Relaxed structures from a DFT study of Al at the coincidence interface of Mo(110) with N-terminated TiN(111)

They can include metastable forms and reference structures, such as a clean host or a free molecule. Learned potentials proposed many of the starting structures, and made any amorphous part.

A periodic cell (AlMo82N52Ti39), relaxed in r2SCAN with the first 40 atoms held:
174
Lattice="7.2762 2.5725 0 -1.819 12.8626 0 -0.2757 -3.5504 21.373" pbc="T T T"
Ti 0.015 -1.74 17.378
Ti 2.944 -1.738 17.407
Ti 1.447 0.794 17.412
Ti 4.363 0.821 17.388
Ti 2.827 3.326 17.446
Ti 5.783 3.336 17.439
Ti 4.052 11.103 17.44
Ti -0.108 3.313 17.484
Ti 4.223 5.902 17.507
Ti -0.28 8.522 17.497
Ti 1.272 5.947 17.57
Ti 2.655 8.497 17.606
Ti 5.615 8.504 17.551
N -0.018 -0.075 18.58
N 2.939 -0.001 18.638
N 1.364 2.379 18.619
N 4.292 2.438 18.578
N 1.493 -2.5 18.743
N 5.896 0.07 18.739
N 2.763 4.922 18.721
N 5.657 4.893 18.734
N -0.099 4.889 18.769
N 4.308 7.502 18.804
N 2.532 10.395 18.79
N 5.403 10.395 18.83
N 1.118 7.726 18.938
Mo 1.327 3.854 20.045
Mo 0.167 -1.526 20.117
Mo 2.932 -1.48 20.129
Mo 4.039 3.883 20.07
Mo 5.771 6.43 20.092
Mo 2.882 6.502 20.074
Mo -0.609 1.146 20.228
Mo 2.06 1.147 20.243
Mo 4.737 1.131 20.185
Mo -0.511 8.806 20.2
Mo 3.935 11.397 20.162
Mo 0.17 6.25 20.304
Mo 4.79 8.903 20.287
Mo 2.164 9.014 20.381
Mo 1.471 3.442 1.005
Mo 4.186 3.442 1.04
Mo 6.909 3.443 1.046
Mo 6.003 6.035 0.971
Mo 0.534 6.058 1.006
Mo 3.257 6.055 0.966
Mo 2.373 8.622 1.022
Mo 5.083 8.636 1.012
Mo 2.345 0.889 1.08
Mo -0.374 8.591 1.098
Mo -1.284 11.185 1.126
Mo 1.451 11.168 1.129
Mo 4.183 11.159 1.109
Mo 3.272 13.772 1.15
Mo -0.354 4.751 3.247
Mo 0.521 2.173 3.288
Mo 3.234 2.182 3.291
Mo 5.978 2.18 3.302
Mo 2.36 4.752 3.253
Mo 5.074 4.752 3.265
Mo 1.477 7.316 3.279
Mo 4.202 7.321 3.258
Mo 0.547 9.878 3.318
Mo 3.286 9.88 3.303
Mo 6.011 9.888 3.305
Mo -0.39 12.464 3.312
Mo 2.346 12.459 3.319
Mo 5.092 12.455 3.333
Mo 2.369 0.863 5.545
Mo 1.446 3.47 5.484
Mo 4.175 3.469 5.484
Mo 6.897 3.466 5.5
Mo 0.554 6.029 5.495
Mo 3.281 6.036 5.502
Mo 6.003 6.038 5.495
Mo -0.363 8.593 5.522
Mo 2.371 8.591 5.51
Mo 5.107 8.597 5.493
Mo 1.42 11.144 5.501
Mo -1.299 11.161 5.519
Mo 4.151 11.17 5.55
Mo 3.26 13.744 5.49
Mo 1.327 -0.429 7.74
Mo 5.899 2.101 7.708
Mo 0.54 2.185 7.73
Mo 3.208 2.174 7.713
Mo -0.294 4.791 7.711
Mo 2.433 4.788 7.715
Mo 5.144 4.777 7.735
Mo 1.51 7.336 7.745
Mo 4.252 7.344 7.723
Al 2.304 12.396 7.731
Mo -1.22 7.317 7.758
Mo 3.319 9.835 7.763
Mo 0.543 9.893 7.767
Mo 5.069 12.413 7.768
Mo 1.213 5.874 10.049
Mo 2.664 8.449 10.043
Mo 5.568 8.44 10.045
Mo -0.208 8.455 10.038
Mo 4.175 11.043 10.01
Mo -1.584 11.07 10.024
Mo 1.256 11.06 10.03
Mo 1.588 0.77 10.066
Mo 4.555 0.807 10.063
Mo -0.163 3.316 10.06
Mo 2.834 3.303 10.072
Mo 5.854 3.319 10.061
Mo 4.152 5.885 10.063
N 3.041 -0.058 11.29
N 0.065 -0.04 11.289
N 1.355 2.546 11.317
N 4.351 2.548 11.299
N 2.715 5.086 11.345
N 5.669 5.097 11.328
N 1.23 7.603 11.346
N 4.136 7.622 11.35
N -0.199 10.193 11.324
N 2.701 10.186 11.32
N 5.591 10.185 11.317
N 4.171 12.78 11.288
N -0.219 5.064 11.35
Ti 1.518 -0.915 12.527
Ti 2.886 1.68 12.537
Ti 5.832 1.65 12.488
Ti 2.644 11.92 12.528
Ti -0.067 1.68 12.555
Ti 1.31 4.237 12.587
Ti 4.26 4.236 12.572
Ti -0.206 6.777 12.609
Ti 2.724 6.785 12.617
Ti 5.649 6.789 12.605
Ti -1.712 9.346 12.571
Ti 1.229 9.345 12.58
Ti 4.15 9.342 12.603
N 0.064 -1.788 13.727
N 1.452 0.787 13.72
N 4.398 0.786 13.714
N 5.776 3.358 13.734
N -0.125 3.366 13.785
N 2.823 3.363 13.759
N 1.268 5.935 13.812
N 4.207 5.932 13.801
N -0.236 8.488 13.794
N 2.686 8.489 13.811
N 5.615 8.498 13.816
N 1.179 11.064 13.751
N 4.109 11.059 13.772
Ti 0.006 -0.076 14.977
Ti 2.949 -0.083 14.982
Ti 5.879 -0.088 14.995
Ti 1.377 2.481 14.983
Ti 4.336 2.497 14.98
Ti 2.761 5.051 15.032
Ti 5.707 5.061 15.01
Ti -0.281 10.196 15.027
Ti 2.655 10.198 15.044
Ti -0.176 5.053 15.067
Ti 1.236 7.628 15.098
Ti 4.163 7.633 15.09
Ti 5.586 10.205 15.069
N 1.484 -0.924 16.182
N 4.419 -0.924 16.213
N -0.068 1.632 16.208
N 2.88 1.641 16.181
N 5.821 1.646 16.174
N 4.267 4.204 16.238
N -1.741 9.358 16.249
N 1.316 4.207 16.282
N -0.212 6.772 16.338
N 2.721 6.773 16.341
N 5.66 6.772 16.308
N 1.206 9.348 16.301
N 4.124 9.343 16.337

A periodic cell (AlMo82N52Ti39), relaxed in r2SCAN with the first 40 atoms held:
174
Lattice="7.2762 2.5725 0 -1.819 12.8626 0 -0.2757 -3.5504 21.373" pbc="T T T"
Ti 0.015 -1.74 17.378
Ti 2.944 -1.738 17.407
Ti 1.447 0.794 17.412
Ti 4.363 0.821 17.388
Ti 2.827 3.326 17.446
Ti 5.783 3.336 17.439
Ti 4.052 11.103 17.44
Ti -0.108 3.313 17.484
Ti 4.223 5.902 17.507
Ti -0.28 8.522 17.497
Ti 1.272 5.947 17.57
Ti 2.655 8.497 17.606
Ti 5.615 8.504 17.551
N -0.018 -0.075 18.58
N 2.939 -0.001 18.638
N 1.364 2.379 18.619
N 4.292 2.438 18.578
N 1.493 -2.5 18.743
N 5.896 0.07 18.739
N 2.763 4.922 18.721
N 5.657 4.893 18.734
N -0.099 4.889 18.769
N 4.308 7.502 18.804
N 2.532 10.395 18.79
N 5.403 10.395 18.83
N 1.118 7.726 18.938
Mo 1.327 3.854 20.045
Mo 0.167 -1.526 20.117
Mo 2.932 -1.48 20.129
Mo 4.039 3.883 20.07
Mo 5.771 6.43 20.092
Mo 2.882 6.502 20.074
Mo -0.609 1.146 20.228
Mo 2.06 1.147 20.243
Mo 4.737 1.131 20.185
Mo -0.511 8.806 20.2
Mo 3.935 11.397 20.162
Mo 0.17 6.25 20.304
Mo 4.79 8.903 20.287
Mo 2.164 9.014 20.381
Mo 1.478 3.441 1.008
Mo 4.192 3.443 1.035
Mo 6.917 3.439 1.048
Mo 6.01 6.034 0.968
Mo 0.541 6.058 1.006
Mo 3.263 6.056 0.969
Mo 2.381 8.62 1.02
Mo 5.091 8.638 1.018
Mo 2.352 0.886 1.079
Mo -0.367 8.593 1.104
Mo -1.274 11.183 1.12
Mo 1.46 11.164 1.13
Mo 4.191 11.158 1.11
Mo 3.281 13.768 1.149
Mo 0.53 2.182 3.276
Mo 3.254 2.179 3.292
Mo 5.994 2.179 3.303
Mo -0.342 4.752 3.257
Mo 2.376 4.754 3.251
Mo 5.088 4.753 3.266
Mo 1.492 7.315 3.282
Mo 4.215 7.319 3.259
Mo 0.561 9.877 3.33
Mo 3.297 9.88 3.318
Mo 6.032 9.881 3.302
Mo -0.37 12.457 3.313
Mo 2.362 12.46 3.324
Mo 5.099 12.453 3.34
Mo 2.368 0.882 5.51
Mo 1.473 3.47 5.486
Mo 4.199 3.471 5.478
Mo 6.922 3.46 5.496
Mo 0.58 6.029 5.499
Mo 3.304 6.044 5.503
Mo 6.03 6.038 5.5
Mo -0.349 8.591 5.531
Mo 2.394 8.592 5.517
Mo 5.13 8.607 5.516
Mo 1.45 11.149 5.538
Mo -1.276 11.155 5.524
Mo 4.193 11.164 5.535
Mo 3.271 13.73 5.515
Mo 1.396 -0.441 7.735
Mo 5.966 2.146 7.705
Mo 0.597 2.198 7.734
Mo 3.278 2.173 7.707
Mo -0.262 4.78 7.719
Mo 2.468 4.795 7.711
Mo 5.177 4.784 7.73
Mo 4.275 7.346 7.73
Mo 2.311 12.418 7.746
Mo -1.201 7.301 7.782
Mo 1.529 7.333 7.758
Mo 0.541 9.848 7.792
Mo 3.302 9.862 7.777
Mo 5.054 12.416 7.78
Mo 4.548 0.766 10.047
Mo 1.206 5.854 10.044
Mo 5.542 8.43 10.041
Mo 2.68 8.463 10.039
Mo 1.329 11.078 10.014
Mo 4.168 11.055 10.031
Mo 1.558 0.751 10.069
Mo -0.186 3.311 10.061
Mo 2.797 3.313 10.058
Mo 5.821 3.303 10.06
Mo 4.153 5.888 10.062
Al -0.219 8.467 10.089
Mo -1.613 11.078 10.05
N 3.027 -0.055 11.296
N 0.043 -0.03 11.292
N 1.337 2.537 11.315
N 4.327 2.543 11.295
N -0.234 5.053 11.345
N 2.713 5.074 11.338
N 5.657 5.091 11.336
N 1.168 7.641 11.321
N -0.2 10.14 11.31
N 2.696 10.185 11.333
N 5.646 10.213 11.335
N 4.145 12.787 11.306
N 4.136 7.615 11.355
Ti 1.507 -0.947 12.477
Ti 2.878 1.675 12.537
Ti 5.834 1.667 12.523
Ti 2.628 11.93 12.546
Ti -0.076 1.684 12.564
Ti 1.301 4.229 12.591
Ti 4.242 4.251 12.573
Ti -0.215 6.786 12.593
Ti 2.686 6.806 12.559
Ti 5.639 6.79 12.617
Ti -1.725 9.346 12.578
Ti 1.202 9.346 12.593
Ti 4.156 9.359 12.568
N 0.06 -1.787 13.729
N 1.444 0.787 13.721
N 4.389 0.787 13.721
N 5.763 3.361 13.735
N -0.133 3.367 13.787
N 2.813 3.363 13.757
N 1.268 5.937 13.804
N 4.196 5.937 13.801
N -0.243 8.484 13.808
N 2.68 8.481 13.805
N 5.601 8.501 13.811
N 1.168 11.07 13.752
N 4.1 11.05 13.775
Ti 0.001 -0.076 14.971
Ti 2.941 -0.087 14.979
Ti 5.874 -0.092 14.995
Ti 1.37 2.495 14.989
Ti 4.325 2.496 14.979
Ti 5.713 5.047 15.012
Ti 2.759 5.053 15.026
Ti -0.285 10.205 15.027
Ti 2.65 10.191 15.041
Ti -0.182 5.053 15.061
Ti 1.233 7.624 15.11
Ti 4.153 7.627 15.083
Ti 5.583 10.199 15.076
N 1.48 -0.923 16.183
N 4.414 -0.925 16.212
N -0.067 1.631 16.211
N 2.875 1.64 16.18
N 5.817 1.646 16.174
N 4.264 4.205 16.238
N -1.744 9.358 16.248
N 1.314 4.211 16.285
N -0.215 6.769 16.34
N 2.719 6.771 16.34
N 5.656 6.771 16.304
N 1.202 9.349 16.299
N 4.12 9.34 16.334

A slab (AlMo83N52Ti39), relaxed in r2SCAN with the first 40 atoms held:
175
Lattice="7.2762 2.5725 0 -1.819 12.8626 0 0 0 32.88" pbc="T T F"
Ti 1.447 0.794 12.41
Ti 2.827 3.326 12.444
Ti 5.783 3.336 12.438
Ti 1.125 11.125 12.406
Ti 4.052 11.103 12.439
Ti 2.544 13.684 12.387
Ti 5.472 13.695 12.376
Ti -0.108 3.313 12.483
Ti 4.223 5.902 12.506
Ti -0.28 8.522 12.495
Ti 5.615 8.504 12.55
Ti 1.272 5.947 12.568
Ti 2.655 8.497 12.605
N 1.364 2.379 13.618
N 4.292 2.438 13.577
N 1.12 12.862 13.637
N 5.439 15.36 13.578
N 2.763 4.922 13.72
N 5.657 4.893 13.733
N -0.326 10.363 13.742
N 4.077 12.933 13.737
N -0.099 4.889 13.768
N 4.308 7.502 13.803
N 2.532 10.395 13.789
N 5.403 10.395 13.829
N 1.118 7.726 13.937
Mo 1.327 3.854 15.044
Mo 4.039 3.883 15.068
Mo 5.771 6.43 15.09
Mo 2.882 6.502 15.072
Mo 1.113 11.383 15.127
Mo 5.624 13.909 15.115
Mo 2.06 1.147 15.241
Mo 6.667 3.719 15.226
Mo -0.511 8.806 15.199
Mo 3.935 11.397 15.161
Mo 2.918 13.994 15.183
Mo 0.17 6.25 15.302
Mo 4.79 8.903 15.285
Mo 2.164 9.014 15.379
Al 4.211 5.969 5.619
N 1.358 2.537 6.496
N 2.845 5.137 6.486
N 5.616 5.158 6.459
N 4.183 7.554 6.512
N -0.304 10.199 6.529
N 2.646 10.185 6.538
N 1.093 12.781 6.497
N 4.035 12.774 6.509
N 5.418 15.387 6.488
N 4.304 2.529 6.552
N -0.167 5.078 6.617
N 1.259 7.628 6.626
N 5.571 10.187 6.554
Ti -0.108 1.641 7.258
Ti 2.823 1.6 7.303
Ti 1.338 4.213 7.327
Ti 4.102 9.353 7.345
Ti -0.388 11.917 7.294
Ti 2.561 11.913 7.313
Ti 5.495 11.918 7.335
Ti 3.968 14.468 7.309
Ti -0.242 6.813 7.421
Ti 1.154 9.377 7.375
Ti 4.259 4.097 7.517
Ti 2.625 6.851 7.597
Ti 5.748 6.851 7.6
N 1.426 0.807 8.768
N -0.113 3.373 8.832
N 2.813 3.393 8.817
N 5.766 3.394 8.788
N 4.09 11.044 8.837
N 1.155 11.051 8.818
N 2.549 13.643 8.788
N 5.486 13.642 8.791
N 1.304 5.934 8.899
N 4.227 5.946 8.942
N -0.25 8.484 8.877
N 2.707 8.488 8.884
N 5.625 8.495 8.883
Ti 1.373 2.489 9.963
Ti 4.324 2.467 9.995
Ti 5.711 5.07 10.038
Ti -0.315 10.205 9.997
Ti 2.638 10.188 10.027
Ti 1.1 12.773 9.957
Ti 4.028 12.767 9.97
Ti 5.43 15.36 9.953
Ti -0.135 5.093 10.112
Ti 2.776 5.076 10.071
Ti 1.236 7.647 10.133
Ti 4.183 7.641 10.146
Ti 5.585 10.199 10.06
N -0.058 1.631 11.201
N 2.871 1.635 11.177
N 4.277 4.199 11.241
N -0.348 11.935 11.171
N 2.584 11.935 11.202
N 5.523 11.935 11.239
N 3.997 14.498 11.171
N 1.331 4.202 11.287
N -0.218 6.792 11.349
N 5.68 6.778 11.316
N 1.188 9.366 11.299
N 4.117 9.362 11.336
N 2.727 6.782 11.353
Mo 2.982 2.506 17.337
Mo 5.729 2.489 17.34
Mo 0.259 2.512 17.375
Mo 2.1 5.075 17.389
Mo 4.808 5.092 17.383
Mo -0.622 12.756 17.374
Mo 2.095 12.763 17.407
Mo 4.816 12.763 17.418
Mo -0.645 5.049 17.469
Mo 1.177 7.624 17.495
Mo 3.908 7.619 17.483
Mo 0.256 10.208 17.454
Mo 3.001 10.23 17.52
Mo 5.719 10.216 17.492
Mo 2.085 1.208 19.627
Mo 1.202 3.773 19.638
Mo 3.925 3.776 19.626
Mo 6.644 3.779 19.619
Mo 2.979 14.072 19.646
Mo 0.277 6.339 19.682
Mo 3.01 6.342 19.664
Mo 5.741 6.338 19.655
Mo -0.657 8.918 19.678
Mo 2.081 8.922 19.695
Mo 4.819 8.913 19.697
Mo -1.578 11.503 19.652
Mo 1.147 11.501 19.663
Mo 3.884 11.504 19.679
Mo 0.263 2.487 21.862
Mo 2.985 2.491 21.877
Mo 5.712 2.485 21.883
Mo 2.095 5.049 21.887
Mo -0.634 5.058 21.89
Mo 4.816 5.058 21.866
Mo 1.184 7.632 21.895
Mo 3.912 7.631 21.898
Mo 0.269 10.221 21.883
Mo 2.998 10.211 21.888
Mo 5.726 10.219 21.902
Mo -0.65 12.79 21.865
Mo 2.088 12.807 21.882
Mo 4.818 12.794 21.886
Mo 2.108 1.191 24.102
Mo 1.196 3.781 24.111
Mo 3.941 3.766 24.127
Mo 6.644 3.794 24.051
Mo 0.272 6.349 24.139
Mo 3.006 6.349 24.14
Mo 5.748 6.349 24.15
Mo -0.658 8.92 24.116
Mo 4.811 8.919 24.144
Mo -1.574 11.528 24.121
Mo 1.162 11.489 24.062
Mo 3.869 11.514 24.133
Mo 2.996 14.072 24.147
Mo 2.069 8.924 24.155
Mo 0.36 2.437 26.23
Mo 3.07 2.575 26.188
Mo 2.116 5.067 26.235
Mo 4.881 5.055 26.211
Mo 2.932 10.22 26.215
Mo 5.698 10.204 26.236
Mo 0.17 10.257 26.236
Mo 4.744 12.686 26.201
Mo -0.629 5.053 26.26
Mo 1.173 7.646 26.258
Mo 3.912 7.635 26.258
Mo 0.596 12.758 26.401
Mo 5.361 15.38 26.406

A slab (AlMo82N52Ti39), relaxed in r2SCAN with the first 40 atoms held:
174
Lattice="7.2762 2.5725 0 -1.819 12.8626 0 0 0 32.88" pbc="T T F"
Ti 1.447 0.794 12.41
Ti 2.827 3.326 12.444
Ti 5.783 3.336 12.438
Ti 1.125 11.125 12.406
Ti 4.052 11.103 12.439
Ti 2.544 13.684 12.387
Ti 5.472 13.695 12.376
Ti -0.108 3.313 12.483
Ti 4.223 5.902 12.506
Ti -0.28 8.522 12.495
Ti 5.615 8.504 12.55
Ti 1.272 5.947 12.568
Ti 2.655 8.497 12.605
N 1.364 2.379 13.618
N 4.292 2.438 13.577
N 1.12 12.862 13.637
N 5.439 15.36 13.578
N 2.763 4.922 13.72
N 5.657 4.893 13.733
N -0.326 10.363 13.742
N 4.077 12.933 13.737
N -0.099 4.889 13.768
N 4.308 7.502 13.803
N 2.532 10.395 13.789
N 5.403 10.395 13.829
N 1.118 7.726 13.937
Mo 1.327 3.854 15.044
Mo 4.039 3.883 15.068
Mo 5.771 6.43 15.09
Mo 2.882 6.502 15.072
Mo 1.113 11.383 15.127
Mo 5.624 13.909 15.115
Mo 2.06 1.147 15.241
Mo 6.667 3.719 15.226
Mo -0.511 8.806 15.199
Mo 3.935 11.397 15.161
Mo 2.918 13.994 15.183
Mo 0.17 6.25 15.302
Mo 4.79 8.903 15.285
Mo 2.164 9.014 15.379
N 1.363 2.516 6.519
N 4.303 2.508 6.507
N 5.698 5.094 6.538
N -0.303 10.194 6.533
N 1.09 12.778 6.503
N 4.032 12.771 6.515
N 5.425 15.36 6.5
N -0.176 5.085 6.577
N 2.76 5.092 6.558
N 1.231 7.635 6.587
N 4.165 7.645 6.587
N 2.636 10.193 6.555
N 5.572 10.198 6.574
Ti -0.104 1.63 7.282
Ti 2.834 1.625 7.274
Ti 1.299 4.21 7.331
Ti 4.235 4.208 7.303
Ti -0.384 11.912 7.28
Ti 2.557 11.912 7.297
Ti 5.499 11.915 7.322
Ti 3.953 14.485 7.274
Ti -0.234 6.781 7.385
Ti 2.702 6.784 7.379
Ti 5.639 6.787 7.36
Ti 1.163 9.346 7.35
Ti 4.104 9.349 7.372
N 1.432 0.797 8.807
N 2.819 3.378 8.849
N 5.766 3.376 8.823
N 1.159 11.055 8.845
N 2.554 13.647 8.806
N 5.496 13.635 8.82
N -0.118 3.372 8.877
N 1.287 5.933 8.916
N 4.218 5.938 8.902
N -0.245 8.485 8.899
N 2.691 8.492 8.92
N 5.625 8.498 8.921
N 4.093 11.053 8.873
Ti 1.372 2.464 9.946
Ti 4.321 2.474 9.951
Ti 5.705 5.047 9.967
Ti 2.76 5.055 10.002
Ti -0.303 10.2 9.985
Ti 2.642 10.196 10.017
Ti 1.105 12.769 9.954
Ti 4.034 12.773 9.964
Ti 5.439 15.338 9.95
Ti -0.168 5.066 10.06
Ti 1.248 7.634 10.094
Ti 4.177 7.643 10.089
Ti 5.591 10.204 10.051
N -0.066 1.634 11.197
N 2.874 1.64 11.173
N 4.272 4.203 11.226
N -0.345 11.934 11.176
N 2.589 11.936 11.207
N 5.526 11.935 11.243
N 3.993 14.505 11.169
N 1.328 4.204 11.272
N -0.211 6.778 11.333
N 2.729 6.772 11.337
N 5.669 6.769 11.3
N 1.194 9.359 11.295
N 4.12 9.353 11.329
Mo 2.981 2.509 17.342
Mo 5.729 2.491 17.341
Mo 0.263 2.514 17.372
Mo 2.1 5.074 17.388
Mo 4.809 5.092 17.387
Mo -0.624 12.76 17.378
Mo 2.093 12.763 17.407
Mo 4.815 12.763 17.422
Mo -0.647 5.052 17.472
Mo 1.178 7.628 17.499
Mo 3.912 7.617 17.478
Mo 0.251 10.211 17.452
Mo 2.998 10.232 17.516
Mo 5.717 10.216 17.489
Mo 2.083 1.217 19.623
Mo 1.202 3.774 19.639
Mo 3.924 3.776 19.62
Mo 6.641 3.778 19.627
Mo -1.581 11.507 19.649
Mo 2.977 14.077 19.64
Mo 0.274 6.34 19.677
Mo 3.01 6.341 19.668
Mo 5.745 6.336 19.656
Mo -0.653 8.928 19.683
Mo 2.079 8.917 19.683
Mo 4.815 8.924 19.701
Mo 1.147 11.504 19.664
Mo 3.883 11.509 19.682
Mo 0.264 2.479 21.882
Mo 2.998 2.493 21.89
Mo 5.713 2.498 21.885
Mo -0.63 5.062 21.885
Mo 2.098 5.05 21.873
Mo 4.821 5.058 21.876
Mo 1.179 7.649 21.897
Mo 3.914 7.635 21.886
Mo 0.263 10.223 21.88
Mo 2.99 10.223 21.898
Mo 5.726 10.216 21.888
Mo -0.649 12.792 21.876
Mo 2.076 12.811 21.889
Mo 4.805 12.797 21.871
Mo 2.08 1.212 24.111
Mo 1.179 3.78 24.116
Mo 3.93 3.763 24.139
Mo 6.629 3.786 24.121
Mo 0.281 6.355 24.118
Mo 2.996 6.354 24.108
Mo 5.727 6.353 24.136
Mo 2.1 8.928 24.133
Mo 4.825 8.927 24.132
Mo -0.669 8.952 24.146
Mo -1.568 11.528 24.088
Mo 1.163 11.509 24.125
Mo 3.886 11.493 24.094
Mo 3.023 14.065 24.173
Mo 0.333 2.502 26.198
Mo 2.929 2.475 26.211
Mo -0.606 5.092 26.248
Mo 2.106 5.085 26.242
Mo 4.803 5.159 26.215
Mo 3.924 7.643 26.248
Mo 1.226 7.655 26.243
Mo 0.269 10.187 26.227
Mo 5.76 10.178 26.234
Mo -0.677 12.721 26.218
Mo 1.923 12.76 26.202
Mo 3.036 10.269 26.255
Al 4.784 12.781 26.324

A slab (AlMo82N52Ti39), relaxed in r2SCAN with the first 40 atoms held:
174
Lattice="7.2762 2.5725 0 -1.819 12.8626 0 0 0 32.88" pbc="T T F"
Ti 1.447 0.794 12.41
Ti 2.827 3.326 12.444
Ti 5.783 3.336 12.438
Ti 1.125 11.125 12.406
Ti 4.052 11.103 12.439
Ti 2.544 13.684 12.387
Ti 5.472 13.695 12.376
Ti -0.108 3.313 12.483
Ti 4.223 5.902 12.506
Ti -0.28 8.522 12.495
Ti 5.615 8.504 12.55
Ti 1.272 5.947 12.568
Ti 2.655 8.497 12.605
N 1.364 2.379 13.618
N 4.292 2.438 13.577
N 1.12 12.862 13.637
N 5.439 15.36 13.578
N 2.763 4.922 13.72
N 5.657 4.893 13.733
N -0.326 10.363 13.742
N 4.077 12.933 13.737
N -0.099 4.889 13.768
N 4.308 7.502 13.803
N 2.532 10.395 13.789
N 5.403 10.395 13.829
N 1.118 7.726 13.937
Mo 1.327 3.854 15.044
Mo 4.039 3.883 15.068
Mo 5.771 6.43 15.09
Mo 2.882 6.502 15.072
Mo 1.113 11.383 15.127
Mo 5.624 13.909 15.115
Mo 2.06 1.147 15.241
Mo 6.667 3.719 15.226
Mo -0.511 8.806 15.199
Mo 3.935 11.397 15.161
Mo 2.918 13.994 15.183
Mo 0.17 6.25 15.302
Mo 4.79 8.903 15.285
Mo 2.164 9.014 15.379
N 1.363 2.516 6.519
N 4.303 2.508 6.507
N 5.699 5.094 6.538
N -0.302 10.194 6.533
N 1.09 12.778 6.503
N 4.033 12.771 6.515
N 5.425 15.36 6.5
N -0.176 5.085 6.577
N 2.761 5.092 6.558
N 1.231 7.635 6.587
N 4.165 7.645 6.587
N 2.636 10.193 6.555
N 5.572 10.198 6.574
Ti -0.104 1.63 7.283
Ti 2.834 1.625 7.273
Ti 1.299 4.21 7.331
Ti 4.235 4.208 7.304
Ti -0.384 11.911 7.28
Ti 2.557 11.912 7.297
Ti 5.499 11.915 7.321
Ti 3.953 14.485 7.273
Ti -0.235 6.782 7.385
Ti 2.702 6.784 7.379
Ti 5.639 6.787 7.36
Ti 1.163 9.346 7.35
Ti 4.104 9.35 7.372
N 1.432 0.797 8.807
N 2.82 3.378 8.849
N 5.766 3.375 8.823
N 1.159 11.055 8.845
N 2.554 13.647 8.806
N 5.497 13.635 8.82
N -0.118 3.372 8.877
N 1.287 5.933 8.917
N 4.218 5.938 8.901
N -0.246 8.485 8.899
N 2.691 8.492 8.92
N 5.625 8.498 8.921
N 4.093 11.053 8.873
Ti 1.372 2.464 9.946
Ti 5.439 15.339 9.949
Ti 4.321 2.474 9.951
Ti 5.706 5.049 9.968
Ti 2.761 5.055 10.001
Ti -0.304 10.201 9.984
Ti 2.642 10.196 10.017
Ti 5.591 10.205 10.05
Ti 1.105 12.768 9.954
Ti 4.034 12.773 9.964
Ti -0.167 5.067 10.061
Ti 1.248 7.635 10.095
Ti 4.177 7.643 10.088
N -0.066 1.634 11.197
N 2.874 1.64 11.173
N 4.273 4.203 11.227
N -0.345 11.934 11.176
N 2.589 11.936 11.207
N 5.526 11.935 11.243
N 3.993 14.505 11.169
N 1.329 4.203 11.272
N -0.211 6.778 11.333
N 2.729 6.773 11.337
N 5.67 6.769 11.3
N 1.194 9.359 11.295
N 4.12 9.353 11.33
Mo 2.984 2.504 17.341
Mo 5.731 2.49 17.337
Mo 0.263 2.51 17.376
Mo 2.1 5.07 17.388
Mo 4.809 5.088 17.384
Mo -0.623 12.756 17.375
Mo 2.094 12.76 17.407
Mo 4.817 12.759 17.424
Mo -0.647 5.046 17.468
Mo 1.176 7.625 17.497
Mo 3.909 7.613 17.48
Mo 0.255 10.207 17.456
Mo 3.002 10.225 17.517
Mo 5.717 10.21 17.487
Mo 2.084 1.205 19.625
Mo 1.201 3.771 19.637
Mo 3.926 3.77 19.63
Mo 6.649 3.77 19.629
Mo 2.981 14.069 19.643
Mo 0.279 6.336 19.68
Mo 3.011 6.341 19.662
Mo 5.742 6.334 19.652
Mo -0.653 8.919 19.678
Mo 2.084 8.917 19.691
Mo 4.815 8.92 19.703
Mo -1.58 11.505 19.651
Mo 1.149 11.5 19.655
Mo 3.889 11.503 19.671
Mo 0.256 2.48 21.858
Mo 2.987 2.492 21.869
Mo 5.715 2.47 21.889
Mo 2.093 5.044 21.888
Mo -0.641 5.05 21.885
Mo 4.813 5.052 21.869
Mo 1.176 7.618 21.882
Mo 3.91 7.622 21.89
Mo 0.25 10.204 21.861
Mo 2.971 10.221 21.904
Mo 5.722 10.2 21.883
Mo -0.626 12.772 21.893
Mo 2.101 12.812 21.866
Mo 4.819 12.788 21.874
Mo 2.105 1.227 24.085
Mo 1.175 3.778 24.099
Mo 3.942 3.759 24.133
Mo 6.632 3.788 24.063
Mo 0.263 6.349 24.137
Mo 2.992 6.345 24.13
Mo 5.736 6.344 24.141
Mo -0.64 8.933 24.096
Mo 2.073 8.919 24.138
Mo 4.81 8.913 24.134
Al 1.206 11.505 24.062
Mo 3.933 11.51 24.1
Mo 3.004 14.058 24.124
Mo -1.553 11.542 24.158
Mo 2.857 10.269 26.124
Mo 0.314 2.423 26.237
Mo 2.993 2.564 26.172
Mo 2.096 5.046 26.237
Mo 4.849 5.069 26.205
Mo 3.912 7.636 26.246
Mo 4.785 12.603 26.229
Mo -0.629 5.034 26.255
Mo 1.146 7.629 26.254
Mo 0.137 10.174 26.256
Mo 5.688 10.184 26.259
Mo 0.46 12.702 26.33
Mo 5.29 15.332 26.424
